Relaxed point defects in In4ZrS8 (R3m)

Each is one defect in a periodic cell, named by the atoms that it adds and removes. Nearby atoms may have rearranged, and its site needn't be the most stable one. Unless it was free, the lattice is the bulk crystal's, which may come from another functional.

One interstitial Cu atom (CuIn16S32Zr4), relaxed in r2SCAN+rVV10 with the lattice free:
53
Lattice="7.5616 4.3657 -6.1697 7.5616 -4.3657 6.1697 0 -8.7314 -6.1697" pbc="T T T"
S 5.651 -5.47 -8.467
S 9.474 -5.484 -8.44
S 7.551 -2.152 -8.44
Zr 3.781 -6.55 -7.241
Zr 11.343 -6.526 -7.198
Zr 7.583 -0.013 -7.198
In 0.009 -8.727 -6.171
In 7.553 -8.727 -6.171
In 3.781 -2.194 -6.171
S 9.61 -7.559 -5.388
S 13.076 -7.559 -5.388
S 2.052 -7.548 -5.393
S 5.51 -7.548 -5.393
S 3.781 -4.553 -5.393
S 11.343 -4.544 -5.388
S 5.821 -0.997 -5.388
S 9.299 -1.004 -5.388
S 7.554 2.004 -5.388
S 7.578 -4.358 -5.312
In 3.781 -8.867 -3.821
In 11.343 -8.832 -3.807
In 1.775 -5.391 -3.821
In 5.788 -5.391 -3.821
In 9.345 -5.411 -3.827
In 13.341 -5.411 -3.827
In 7.549 -2.301 -3.827
In 5.585 1.14 -3.807
In 9.547 1.16 -3.827
S 3.781 -6.55 -2.524
S 11.343 -6.531 -2.506
S 7.578 -0.011 -2.506
S 5.65 -9.85 -2.27
S 9.473 -9.836 -2.297
S 7.574 -6.518 -2.27
S 1.857 -3.281 -2.27
S 5.705 -3.281 -2.27
S 3.781 0.023 -2.297
S 9.456 -3.274 -2.247
S 13.23 -3.274 -2.247
S 11.343 -0.005 -2.247
Cu 11.343 -2.184 -1.445
Zr 7.541 -4.379 -1.028
In 3.781 -6.55 -0.034
S 5.825 -5.37 0.782
S 9.303 -5.363 0.782
S 7.57 -2.361 0.782
S 11.343 -2.184 0.83
S 7.546 -8.723 0.858
S 3.781 -2.203 0.858
In 7.575 -6.667 2.342
In 5.577 -3.206 2.342
In 9.539 -3.226 2.362
S 7.546 -4.376 3.664
